Relaxed point defects in ZrO2 (Pca21)

Each is one defect in a periodic cell, named by the atoms that it adds and removes. Nearby atoms may have rearranged, and its site needn't be the most stable one. Unless it was free, the lattice is the bulk crystal's, which may come from another functional.

One interstitial Ca atom (CaO64Zr32, charge +2), loosely relaxed in r2SCAN:
97
Lattice="10.5737 0 0 5.2868 -10.1458 0 5.2868 0 -10.1966" pbc="T T T"
Zr 10.57 -8.92 -10.167
Zr 10.73 -3.849 -10.176
Zr 13.426 -1.225 -10.165
Zr 8.115 -1.391 -10.065
Ca 13.423 -8.749 -9.873
O 14.886 -10.073 -8.94
O 20.017 -9.981 -8.864
O 12.01 -5.201 -8.913
O 17.293 -5.249 -8.904
O 9.372 -4.898 -8.908
O 14.66 -4.846 -8.927
O 6.849 -0.159 -8.867
O 12.159 -0.136 -8.893
O 8.73 -7.315 -8.461
O 11.407 -7.922 -8.394
O 16.643 -7.922 -8.396
O 13.89 -7.2 -8.394
O 6.12 -2.814 -8.449
O 11.375 -2.839 -8.398
O 8.748 -2.293 -8.363
O 14.021 -2.204 -8.346
Zr 10.437 -6.264 -7.657
Zr 15.699 -6.263 -7.694
Zr 18.414 -8.93 -7.599
Zr 7.781 -3.946 -7.617
Zr 13.093 -3.857 -7.618
Zr 5.231 -1.158 -7.626
Zr 10.491 -1.21 -7.617
Zr 13.123 -8.709 -7.141
O 6.49 -5.284 -6.359
O 11.822 -5.279 -6.355
O 9.162 -4.906 -6.357
O 14.488 -4.892 -6.356
O 11.818 -0.197 -6.359
O 14.435 -10.052 -6.344
O 9.153 -9.976 -6.329
O 6.499 -0.069 -6.303
O 14.908 -7.466 -6.041
O 9.819 -7.314 -5.907
O 7.22 -2.875 -5.851
O 7.164 -7.929 -5.85
O 12.523 -2.909 -5.813
O 4.616 -2.191 -5.835
O 9.874 -2.221 -5.796
O 12.394 -7.868 -5.541
Zr 16.02 -8.999 -5.138
Zr 8.097 -6.254 -5.096
Zr 5.463 -3.879 -5.089
Zr 10.732 -3.903 -5.076
Zr 13.401 -1.227 -5.107
Zr 10.628 -8.957 -5.006
Zr 13.428 -6.148 -5.021
Zr 8.088 -1.225 -5.048
O 9.307 -9.988 -3.789
O 14.648 -9.943 -3.807
O 11.999 -5.273 -3.787
O 6.742 -5.244 -3.81
O 9.365 -4.905 -3.811
O 14.686 -4.9 -3.803
O 6.692 -0.189 -3.801
O 11.978 -0.221 -3.832
O 5.994 -7.921 -3.442
O 8.7 -7.312 -3.367
O 13.972 -7.252 -3.275
O 11.293 -2.875 -3.259
O 6.032 -2.837 -3.297
O 3.387 -2.231 -3.307
O 8.676 -2.159 -3.255
O 11.241 -8.002 -3.146
Zr 7.713 -8.957 -2.666
Zr 13.076 -8.962 -2.589
Zr 13.068 -3.894 -2.564
Zr 7.764 -3.832 -2.585
Zr 5.2 -6.291 -2.509
Zr 10.409 -6.278 -2.512
Zr 5.111 -1.172 -2.525
Zr 10.448 -1.157 -2.522
O 9.069 -9.972 -1.266
O 6.487 -5.111 -1.285
O 3.863 -4.863 -1.263
O 9.188 -4.809 -1.301
O 6.542 -0.228 -1.26
O 6.454 -10.133 -1.242
O 14.402 -9.941 -1.239
O 11.786 -5.272 -1.247
O 7.068 -7.588 -1.058
O 12.565 -7.924 -0.76
O 1.939 -2.895 -0.783
O 4.552 -7.229 -0.742
O 7.269 -2.88 -0.707
O 4.588 -2.192 -0.738
O 9.932 -2.148 -0.706
O 9.783 -7.299 -0.637
Zr 8.064 -5.975 -0.072
Zr 10.98 -8.976 -0.002
Zr 13.388 -6.205 -0.012
Zr 10.762 -3.864 -0.004

One interstitial Ca atom (CaO64Zr32, atomic moments summing to 1.6 μB), loosely relaxed in r2SCAN:
97
Lattice="10.5737 0 0 5.2868 -10.1458 0 5.2868 0 -10.1966" pbc="T T T"
Zr 10.576 -8.92 -10.162
Zr 10.703 -3.846 -10.16
Zr 13.399 -1.204 -10.178
Zr 8.115 -1.315 -10.117
Ca 13.335 -8.707 -10.014
O 14.743 -10.003 -8.858
O 19.95 -9.976 -8.874
O 17.265 -5.251 -8.907
O 11.97 -5.207 -8.9
O 9.341 -4.898 -8.907
O 14.637 -4.822 -8.918
O 12.061 -0.184 -8.899
O 6.782 -0.163 -8.834
O 11.363 -7.897 -8.46
O 16.619 -7.936 -8.404
O 8.683 -7.301 -8.428
O 13.893 -7.215 -8.374
O 11.327 -2.858 -8.361
O 6.064 -2.845 -8.407
O 8.705 -2.274 -8.369
O 13.962 -2.187 -8.33
Zr 10.433 -6.263 -7.666
Zr 15.661 -6.281 -7.687
Zr 18.374 -8.952 -7.63
Zr 7.763 -3.932 -7.622
Zr 13.07 -3.87 -7.615
Zr 5.176 -1.176 -7.631
Zr 10.442 -1.205 -7.616
Zr 13.076 -8.936 -7.371
O 6.486 -5.286 -6.36
O 11.802 -5.273 -6.356
O 9.152 -4.903 -6.363
O 14.456 -4.898 -6.353
O 11.816 -0.213 -6.367
O 14.44 -10.057 -6.302
O 9.152 -9.975 -6.348
O 6.481 -0.158 -6.289
O 15.057 -7.381 -5.954
O 7.209 -7.958 -5.864
O 9.849 -7.297 -5.905
O 7.233 -2.899 -5.821
O 12.523 -2.91 -5.796
O 4.602 -2.218 -5.832
O 9.872 -2.233 -5.794
O 12.443 -7.918 -5.694
Zr 16.017 -9.002 -5.15
Zr 8.094 -6.262 -5.121
Zr 13.426 -6.234 -5.057
Zr 5.453 -3.914 -5.077
Zr 10.74 -3.914 -5.076
Zr 13.408 -1.22 -5.109
Zr 10.678 -8.941 -5.041
Zr 8.093 -1.24 -5.025
O 9.34 -9.993 -3.819
O 14.668 -9.963 -3.794
O 6.759 -5.263 -3.802
O 12.016 -5.281 -3.803
O 9.364 -4.902 -3.816
O 14.697 -4.925 -3.797
O 6.715 -0.18 -3.796
O 11.987 -0.244 -3.825
O 5.995 -7.942 -3.482
O 8.725 -7.321 -3.412
O 13.979 -7.275 -3.274
O 11.288 -2.891 -3.251
O 6.041 -2.836 -3.306
O 3.391 -2.236 -3.3
O 11.278 -7.974 -3.217
O 8.685 -2.167 -3.228
Zr 7.72 -8.934 -2.689
Zr 13.079 -8.961 -2.571
Zr 13.078 -3.915 -2.567
Zr 7.759 -3.848 -2.571
Zr 5.236 -6.343 -2.464
Zr 10.393 -6.281 -2.522
Zr 5.125 -1.163 -2.539
Zr 10.466 -1.164 -2.511
O 9.163 -9.965 -1.282
O 14.421 -9.959 -1.259
O 11.78 -5.27 -1.257
O 6.454 -5.064 -1.28
O 3.843 -4.869 -1.252
O 9.189 -4.8 -1.301
O 6.554 -0.227 -1.268
O 6.958 -7.498 -1.22
O 1.247 -0.011 -1.221
O 12.506 -7.926 -0.77
O 1.925 -2.886 -0.779
O 9.753 -7.28 -0.712
O 4.487 -7.234 -0.727
O 7.261 -2.863 -0.695
O 4.594 -2.182 -0.735
O 9.929 -2.132 -0.673
Zr 10.877 -8.997 -0.002
Zr 13.348 -6.221 -0.012
Zr 8.047 -6.013 -0.043
Zr 10.754 -3.867 -0.008

One interstitial Ca atom (CaO64Zr32, charge -2), loosely relaxed in r2SCAN:
97
Lattice="10.5737 0 0 5.2868 -10.1458 0 5.2868 0 -10.1966" pbc="T T T"
Zr 18.688 -6.295 -10.188
Zr 7.989 -1.221 -10.1
Zr 13.445 -1.15 -10.147
O 19.74 -9.755 -9.076
O 17.264 -5.233 -8.956
O 12.071 -5.088 -8.955
O 9.339 -4.805 -8.959
O 12.113 -10.013 -8.94
O 14.713 -9.972 -8.898
O 14.682 -4.812 -8.943
O 11.947 -0.26 -8.909
O 11.46 -7.493 -8.8
O 6.246 -2.675 -8.748
O 14.033 -7.208 -8.46
O 16.598 -7.911 -8.446
O 8.684 -7.203 -8.35
O 11.33 -2.871 -8.349
O 8.67 -2.178 -8.307
O 14.064 -2.166 -8.289
Zr 18.236 -9.014 -7.668
Zr 15.741 -6.181 -7.699
Zr 10.45 -6.059 -7.724
Zr 7.711 -3.9 -7.671
Zr 13.303 -8.883 -7.647
Zr 13.123 -3.852 -7.645
Zr 10.426 -1.217 -7.643
Ca 10.528 -8.985 -7.549
Zr 5.295 -1.78 -7.198
O 14.468 -9.977 -6.357
O 6.618 -5.396 -6.37
O 11.813 -5.233 -6.394
O 14.416 -4.971 -6.36
O 9.177 -4.823 -6.383
O 9.099 -10.08 -6.308
O 6.515 -0.213 -6.284
O 11.761 -0.216 -6.344
O 15.098 -7.343 -5.95
O 7.117 -2.774 -5.958
O 12.429 -7.947 -5.943
O 9.907 -7.31 -5.948
O 7.213 -8.006 -5.83
O 12.507 -2.892 -5.812
O 9.851 -2.194 -5.786
O 4.503 -2.232 -5.384
Zr 8.166 -6.317 -5.166
Zr 16.019 -8.952 -5.109
Zr 13.343 -6.316 -5.134
Zr 5.465 -4.004 -5.14
Zr 10.734 -3.891 -5.106
Zr 8.079 -1.155 -5.111
Zr 13.323 -1.197 -5.033
Zr 10.693 -9.019 -4.88
O 11.975 -5.308 -3.856
O 14.626 -9.976 -3.844
O 6.748 -5.298 -3.836
O 9.353 -4.928 -3.841
O 14.622 -4.937 -3.84
O 11.943 -0.202 -3.805
O 9.313 -10.032 -3.723
O 6.709 -0.209 -3.749
O 8.732 -7.388 -3.411
O 13.947 -7.327 -3.375
O 6.003 -7.949 -3.336
O 11.256 -2.93 -3.288
O 8.615 -2.239 -3.338
O 11.342 -7.939 -3.226
O 5.975 -2.947 -3.218
O 3.275 -2.184 -3.131
Zr 7.758 -9.01 -2.559
Zr 5.12 -6.265 -2.579
Zr 10.383 -6.261 -2.552
Zr 7.754 -3.896 -2.551
Zr 13.062 -3.94 -2.578
Zr 10.384 -1.22 -2.589
Zr 13.081 -8.976 -2.521
Zr 5.091 -1.27 -2.477
O 14.421 -10.045 -1.349
O 6.468 -5.26 -1.277
O 11.788 -5.296 -1.308
O 3.865 -4.891 -1.285
O 9.106 -4.938 -1.296
O 1.216 -0.284 -1.283
O 9.093 -9.973 -1.209
O 6.489 -0.191 -1.25
O 7.21 -7.902 -0.927
O 4.493 -7.295 -0.857
O 9.832 -7.288 -0.769
O 1.961 -2.919 -0.817
O 9.818 -2.247 -0.804
O 12.504 -7.972 -0.723
O 7.215 -2.852 -0.729
O 4.555 -2.16 -0.64
Zr 5.469 -8.95 -0.126
Zr 10.765 -3.887 -0.093
Zr 10.715 -8.981 -0.036
Zr 8.017 -6.292 -0.001
Zr 5.479 -3.845 -0.031

One interstitial Ca atom (CaO64Zr32, charge -4), loosely relaxed in r2SCAN:
97
Lattice="10.5737 0 0 5.2868 -10.1458 0 5.2868 0 -10.1966" pbc="T T T"
Zr 16.005 -8.971 -10.189
Zr 18.719 -6.28 -10.166
Zr 13.403 -1.17 -10.165
Zr 13.274 -6.351 -10.117
Zr 7.941 -1.26 -10.038
O 9.291 -4.803 -8.961
O 12.035 -10.072 -8.869
O 14.682 -9.973 -8.895
O 19.904 -10.018 -8.95
O 11.615 -7.468 -8.866
O 17.263 -5.232 -8.95
O 12.067 -5.056 -8.948
O 14.677 -4.798 -8.946
O 6.268 -2.556 -8.859
O 11.951 -0.245 -8.911
O 16.619 -7.904 -8.42
O 8.788 -7.305 -8.389
O 14.078 -7.185 -8.38
O 13.944 -2.215 -8.369
O 11.282 -2.868 -8.331
O 8.637 -2.138 -8.218
Zr 15.777 -6.132 -7.674
Zr 10.448 -6.044 -7.705
Zr 18.269 -9.029 -7.648
Zr 13.259 -8.873 -7.629
Zr 7.61 -3.852 -7.589
Zr 13.116 -3.88 -7.625
Zr 10.42 -1.204 -7.625
Ca 10.51 -8.79 -7.528
Zr 5.163 -1.482 -7.485
O 11.863 -5.278 -6.373
O 14.453 -4.955 -6.368
O 9.204 -4.805 -6.376
O 9.13 -10.034 -6.285
O 14.475 -9.967 -6.332
O 6.677 -5.472 -6.311
O 11.794 -0.251 -6.331
O 6.496 -0.22 -6.29
O 12.469 -7.957 -5.863
O 15.141 -7.32 -5.885
O 7.256 -8.037 -5.808
O 9.931 -7.263 -5.849
O 7.247 -2.865 -5.768
O 12.518 -2.915 -5.802
O 4.525 -2.238 -5.665
O 9.898 -2.164 -5.739
Zr 5.516 -3.966 -5.194
Zr 16.046 -8.958 -5.11
Zr 8.196 -6.316 -5.131
Zr 13.377 -6.297 -5.128
Zr 10.739 -3.905 -5.117
Zr 8.093 -1.154 -5.087
Zr 13.374 -1.211 -5.059
Zr 10.737 -9.028 -4.878
O 14.646 -4.927 -3.857
O 14.656 -9.965 -3.806
O 6.752 -5.289 -3.801
O 11.974 -5.317 -3.84
O 9.355 -4.916 -3.82
O 11.975 -0.227 -3.795
O 9.348 -10.059 -3.719
O 6.75 -0.19 -3.732
O 8.723 -7.391 -3.353
O 6.012 -7.956 -3.337
O 13.942 -7.302 -3.339
O 11.266 -2.93 -3.292
O 8.624 -2.221 -3.287
O 11.33 -7.959 -3.161
O 5.979 -2.905 -3.246
O 3.337 -2.236 -3.224
Zr 7.772 -9.039 -2.553
Zr 5.138 -6.263 -2.595
Zr 13.065 -3.951 -2.6
Zr 10.394 -1.227 -2.575
Zr 13.098 -8.949 -2.491
Zr 10.367 -6.268 -2.526
Zr 7.75 -3.901 -2.537
Zr 5.098 -1.267 -2.438
O 14.422 -10.026 -1.288
O 6.451 -5.273 -1.252
O 11.791 -5.317 -1.297
O 9.087 -4.957 -1.286
O 3.866 -4.901 -1.295
O 9.092 -9.985 -1.206
O 1.213 -0.309 -1.246
O 6.486 -0.19 -1.236
O 7.225 -7.936 -0.94
O 4.501 -7.309 -0.87
O 12.537 -2.931 -0.872
O 9.792 -2.284 -0.828
O 12.523 -7.985 -0.677
O 9.829 -7.286 -0.72
O 7.169 -2.853 -0.749
O 4.523 -2.177 -0.623
Zr 5.49 -8.942 -0.101
Zr 10.762 -3.905 -0.1
Zr 5.444 -3.866 -0.004

One interstitial Ca atom (CaO64Zr32, charge -3, atomic moments summing to 0.8 μB), loosely relaxed in r2SCAN:
97
Lattice="10.5737 0 0 5.2868 -10.1458 0 5.2868 0 -10.1966" pbc="T T T"
Zr 18.712 -6.293 -10.16
Zr 13.278 -6.327 -10.148
Zr 7.98 -1.23 -10.078
Zr 13.449 -1.152 -10.13
O 19.754 -9.76 -9.064
O 12.085 -10.047 -8.924
O 14.704 -9.979 -8.898
O 11.532 -7.471 -8.868
O 17.258 -5.239 -8.949
O 12.083 -5.062 -8.945
O 9.314 -4.785 -8.943
O 14.684 -4.799 -8.932
O 11.948 -0.257 -8.897
O 6.263 -2.648 -8.77
O 16.614 -7.91 -8.425
O 14.063 -7.195 -8.433
O 8.715 -7.218 -8.336
O 11.34 -2.852 -8.344
O 8.671 -2.169 -8.281
O 14.075 -2.162 -8.285
Zr 18.249 -9.017 -7.66
Zr 15.751 -6.16 -7.684
Zr 10.461 -6.064 -7.702
Zr 7.695 -3.902 -7.651
Zr 13.286 -8.871 -7.63
Zr 13.129 -3.847 -7.629
Zr 10.422 -1.212 -7.635
Ca 10.538 -8.896 -7.547
Zr 5.322 -1.746 -7.207
O 11.851 -5.254 -6.367
O 9.192 -4.807 -6.364
O 9.132 -10.084 -6.307
O 14.478 -9.98 -6.343
O 6.65 -5.427 -6.342
O 14.437 -4.971 -6.35
O 6.513 -0.203 -6.269
O 11.781 -0.226 -6.337
O 12.446 -7.948 -5.893
O 9.921 -7.3 -5.893
O 15.116 -7.34 -5.932
O 7.123 -2.757 -5.941
O 7.242 -8.023 -5.812
O 12.508 -2.892 -5.805
O 9.865 -2.191 -5.765
O 4.497 -2.266 -5.43
Zr 16.032 -8.951 -5.11
Zr 8.189 -6.319 -5.148
Zr 13.354 -6.304 -5.122
Zr 5.49 -4.015 -5.141
Zr 10.745 -3.902 -5.102
Zr 8.094 -1.141 -5.097
Zr 13.345 -1.197 -5.038
Zr 10.715 -9.004 -4.869
O 14.646 -9.974 -3.829
O 6.763 -5.301 -3.813
O 11.984 -5.31 -3.833
O 9.362 -4.93 -3.821
O 14.64 -4.941 -3.83
O 11.959 -0.215 -3.802
O 9.335 -10.047 -3.723
O 6.731 -0.202 -3.729
O 8.741 -7.401 -3.391
O 13.953 -7.325 -3.361
O 6.012 -7.953 -3.346
O 11.264 -2.933 -3.281
O 8.623 -2.245 -3.33
O 11.343 -7.945 -3.185
O 5.986 -2.937 -3.227
O 3.294 -2.198 -3.144
Zr 7.77 -9.026 -2.559
Zr 5.133 -6.278 -2.57
Zr 13.069 -3.942 -2.569
Zr 10.39 -1.225 -2.583
Zr 13.094 -8.961 -2.495
Zr 10.379 -6.264 -2.524
Zr 7.759 -3.9 -2.529
Zr 5.103 -1.271 -2.459
O 14.421 -10.062 -1.338
O 6.458 -5.262 -1.256
O 11.79 -5.301 -1.294
O 9.094 -4.951 -1.278
O 3.87 -4.9 -1.273
O 1.222 -0.3 -1.275
O 9.093 -9.979 -1.207
O 6.488 -0.189 -1.23
O 7.214 -7.905 -0.96
O 4.485 -7.32 -0.872
O 1.966 -2.927 -0.822
O 9.814 -2.262 -0.806
O 12.509 -7.974 -0.694
O 9.828 -7.294 -0.747
O 7.203 -2.845 -0.73
O 4.552 -2.17 -0.634
Zr 5.485 -8.954 -0.122
Zr 10.764 -3.896 -0.085
Zr 10.716 -8.98 -0.01
Zr 5.47 -3.853 -0.008

One interstitial Ca atom (CaO64Zr32, charge -1, atomic moments summing to 0.8 μB), loosely relaxed in r2SCAN:
97
Lattice="10.5737 0 0 5.2868 -10.1458 0 5.2868 0 -10.1966" pbc="T T T"
Zr 18.684 -6.294 -10.192
Zr 13.441 -1.155 -10.152
Zr 7.996 -1.225 -10.105
O 19.755 -9.749 -9.077
O 12.066 -5.099 -8.957
O 9.341 -4.814 -8.963
O 12.111 -10.009 -8.937
O 14.714 -9.971 -8.893
O 17.272 -5.241 -8.947
O 14.683 -4.819 -8.944
O 11.957 -0.259 -8.906
O 11.444 -7.516 -8.781
O 6.247 -2.68 -8.744
O 14.026 -7.213 -8.461
O 16.591 -7.921 -8.436
O 11.325 -2.878 -8.355
O 8.693 -7.224 -8.334
O 8.669 -2.177 -8.316
O 14.062 -2.169 -8.302
Zr 18.211 -9.004 -7.672
Zr 15.736 -6.179 -7.693
Zr 10.448 -6.054 -7.727
Zr 7.713 -3.897 -7.671
Zr 13.307 -8.883 -7.643
Zr 13.12 -3.853 -7.65
Zr 10.426 -1.225 -7.642
Ca 10.508 -8.99 -7.535
Zr 5.287 -1.772 -7.203
O 14.459 -9.981 -6.355
O 6.612 -5.384 -6.372
O 11.809 -5.234 -6.397
O 14.416 -4.969 -6.362
O 9.173 -4.837 -6.384
O 11.745 -0.195 -6.351
O 9.071 -10.08 -6.317
O 6.502 -0.204 -6.275
O 15.096 -7.346 -5.954
O 7.112 -2.768 -5.963
O 12.438 -7.949 -5.935
O 9.912 -7.316 -5.942
O 7.206 -7.996 -5.829
O 12.498 -2.885 -5.824
O 9.844 -2.199 -5.791
O 4.496 -2.231 -5.392
Zr 8.159 -6.312 -5.166
Zr 16.011 -8.949 -5.097
Zr 13.345 -6.31 -5.131
Zr 5.462 -3.999 -5.14
Zr 10.732 -3.892 -5.108
Zr 8.075 -1.157 -5.108
Zr 13.317 -1.202 -5.036
Zr 10.704 -8.991 -4.854
O 11.974 -5.309 -3.853
O 14.631 -9.983 -3.839
O 6.747 -5.303 -3.839
O 9.348 -4.925 -3.84
O 14.621 -4.935 -3.841
O 11.954 -0.2 -3.805
O 9.329 -10.029 -3.73
O 6.714 -0.201 -3.746
O 8.745 -7.392 -3.419
O 13.952 -7.331 -3.375
O 6.005 -7.957 -3.319
O 11.26 -2.932 -3.294
O 8.617 -2.237 -3.335
O 11.349 -7.936 -3.217
O 5.979 -2.948 -3.221
O 3.277 -2.181 -3.135
Zr 7.774 -9.008 -2.565
Zr 5.123 -6.26 -2.585
Zr 7.756 -3.899 -2.556
Zr 13.065 -3.936 -2.579
Zr 10.389 -1.229 -2.591
Zr 13.092 -8.977 -2.515
Zr 10.382 -6.249 -2.549
Zr 5.096 -1.276 -2.482
O 14.442 -10.034 -1.338
O 6.472 -5.261 -1.278
O 11.793 -5.296 -1.298
O 3.862 -4.903 -1.285
O 9.11 -4.937 -1.294
O 1.211 -0.263 -1.283
O 9.095 -9.975 -1.21
O 6.497 -0.192 -1.248
O 7.208 -7.9 -0.927
O 4.497 -7.301 -0.858
O 9.832 -7.293 -0.775
O 1.958 -2.91 -0.823
O 9.819 -2.243 -0.805
O 12.508 -7.972 -0.716
O 7.216 -2.852 -0.731
O 4.554 -2.163 -0.645
Zr 5.48 -8.948 -0.15
Zr 10.767 -3.883 -0.088
Zr 10.713 -8.985 -0.038
Zr 8.024 -6.288 -0.004
Zr 5.48 -3.846 -0.035

One interstitial Ca atom (CaO64Zr32, charge +1, atomic moments summing to 0.8 μB), loosely relaxed in r2SCAN:
97
Lattice="10.5737 0 0 5.2868 -10.1458 0 5.2868 0 -10.1966" pbc="T T T"
Zr 10.563 -8.952 -10.167
Zr 10.701 -3.863 -10.174
Zr 13.399 -1.233 -10.18
Zr 8.113 -1.328 -10.115
Ca 13.389 -8.715 -10.008
O 14.792 -10.039 -8.917
O 19.961 -9.993 -8.881
O 17.26 -5.26 -8.909
O 11.958 -5.228 -8.9
O 9.331 -4.904 -8.912
O 14.63 -4.852 -8.915
O 12.089 -0.176 -8.909
O 6.801 -0.138 -8.835
O 11.322 -7.923 -8.438
O 16.606 -7.948 -8.4
O 8.666 -7.307 -8.427
O 13.854 -7.248 -8.36
O 11.325 -2.864 -8.382
O 6.059 -2.848 -8.419
O 8.695 -2.282 -8.367
O 13.96 -2.208 -8.337
Zr 10.411 -6.265 -7.663
Zr 15.66 -6.29 -7.688
Zr 18.372 -8.957 -7.618
Zr 7.752 -3.94 -7.627
Zr 13.059 -3.887 -7.622
Zr 5.17 -1.194 -7.628
Zr 10.438 -1.221 -7.629
Zr 13.03 -8.881 -7.316
O 6.47 -5.306 -6.363
O 11.791 -5.292 -6.352
O 9.138 -4.914 -6.364
O 14.446 -4.909 -6.353
O 11.788 -0.221 -6.374
O 14.399 -10.059 -6.336
O 9.13 -9.995 -6.35
O 6.454 -0.152 -6.293
O 15.015 -7.404 -5.967
O 9.829 -7.314 -5.899
O 7.188 -7.978 -5.847
O 7.21 -2.909 -5.832
O 12.499 -2.926 -5.812
O 4.586 -2.228 -5.837
O 9.855 -2.237 -5.8
O 12.421 -7.933 -5.658
Zr 15.988 -9.014 -5.158
Zr 8.08 -6.275 -5.12
Zr 5.44 -3.922 -5.082
Zr 10.721 -3.923 -5.078
Zr 13.386 -1.247 -5.119
Zr 10.64 -8.96 -5.028
Zr 13.414 -6.218 -5.045
Zr 8.071 -1.253 -5.04
O 9.303 -10.011 -3.823
O 14.644 -9.978 -3.809
O 6.742 -5.278 -3.806
O 11.996 -5.295 -3.794
O 9.352 -4.927 -3.817
O 14.684 -4.942 -3.798
O 11.965 -0.258 -3.833
O 6.688 -0.199 -3.803
O 5.979 -7.957 -3.478
O 8.703 -7.34 -3.397
O 13.965 -7.29 -3.276
O 6.028 -2.856 -3.307
O 11.274 -2.903 -3.258
O 3.374 -2.253 -3.309
O 11.256 -7.998 -3.197
O 8.669 -2.183 -3.241
Zr 7.695 -8.965 -2.716
Zr 13.069 -8.982 -2.589
Zr 7.75 -3.866 -2.572
Zr 13.063 -3.924 -2.562
Zr 5.217 -6.346 -2.476
Zr 10.389 -6.292 -2.517
Zr 5.107 -1.185 -2.546
Zr 10.442 -1.187 -2.52
O 9.136 -9.958 -1.307
O 14.414 -9.96 -1.255
O 11.775 -5.293 -1.253
O 6.453 -5.102 -1.283
O 3.842 -4.891 -1.257
O 9.184 -4.825 -1.303
O 6.547 -0.248 -1.273
O 6.978 -7.561 -1.184
O 1.225 -0.023 -1.218
O 12.531 -7.95 -0.764
O 1.918 -2.905 -0.779
O 4.508 -7.259 -0.72
O 9.775 -7.311 -0.664
O 7.253 -2.888 -0.703
O 4.584 -2.195 -0.746
O 9.92 -2.149 -0.687
Zr 10.931 -9.005 -0.014
Zr 13.352 -6.228 -0.007
Zr 8.042 -6.033 -0.041
Zr 10.745 -3.885 -0.009
